Relaxed point defects in FeCo2Pt3 (Cmmm)

Each is one defect in a periodic cell, named by the atoms that it adds and removes. Nearby atoms may have rearranged, and its site needn't be the most stable one. Unless it was free, the lattice is the bulk crystal's, which may come from another functional.

One Fe vacancy (Co24Fe11Pt36, net moment 97.4 μB), relaxed in r2SCAN:
71
Lattice="-5.6561 5.7934 7.4674 5.6561 5.7934 7.4674 0 23.1737 14.9347" pbc="T T T"
Pt 0 1.937 1.845
Co 0 3.83 3.721
Pt 0 5.793 5.574
Fe -1.847 5.793 7.467
Fe 1.847 5.793 7.467
Co 0 7.713 7.467
Fe 0 11.587 7.467
Pt -1.889 7.73 9.335
Pt 1.889 7.73 9.335
Pt 0 9.648 9.329
Pt -3.76 9.661 9.341
Pt 3.76 9.661 9.341
Pt -1.872 11.587 9.339
Pt 1.872 11.587 9.339
Pt 0 13.526 9.329
Co -1.866 9.665 11.218
Co 1.866 9.665 11.218
Fe -3.721 11.587 11.227
Fe 0 11.587 11.236
Fe 3.721 11.587 11.227
Co -1.866 13.509 11.218
Co 1.866 13.509 11.218
Co 0 15.417 11.214
Pt -3.767 13.523 13.067
Pt 0 13.523 13.09
Pt 3.767 13.523 13.067
Pt -1.896 15.454 13.061
Pt 1.896 15.454 13.061
Pt 0 17.38 13.061
Pt -1.856 11.587 13.153
Pt 1.856 11.587 13.153
Co -1.883 13.569 14.935
Co 1.883 13.569 14.935
Co -3.763 15.446 14.935
Co 0 15.447 14.935
Co 3.763 15.446 14.935
Fe -1.891 17.38 14.935
Fe 1.891 17.38 14.935
Co -3.763 19.315 14.935
Co 0 19.313 14.935
Co 3.763 19.315 14.935
Co -1.883 21.192 14.935
Co 1.883 21.192 14.935
Pt -1.856 23.174 16.716
Pt 1.856 23.174 16.716
Pt 0 17.38 16.809
Pt -1.896 19.306 16.809
Pt 1.896 19.306 16.809
Pt -3.767 21.237 16.802
Pt 0 21.237 16.78
Pt 3.767 21.237 16.802
Fe -3.721 23.174 18.642
Fe 0 23.174 18.634
Fe 3.721 23.174 18.642
Co 0 19.343 18.655
Co -1.866 21.252 18.652
Co 1.866 21.252 18.652
Co -1.866 25.095 18.652
Co 1.866 25.095 18.652
Pt 0 21.234 20.541
Pt -1.872 23.174 20.531
Pt 1.872 23.174 20.531
Pt -3.76 25.1 20.528
Pt 0 25.113 20.541
Pt 3.76 25.1 20.528
Pt -1.889 27.03 20.534
Pt 1.889 27.03 20.534
Co 0 27.048 22.402
Pt 0 28.967 24.295
Co 0 30.93 26.149
Pt 0 32.824 28.025
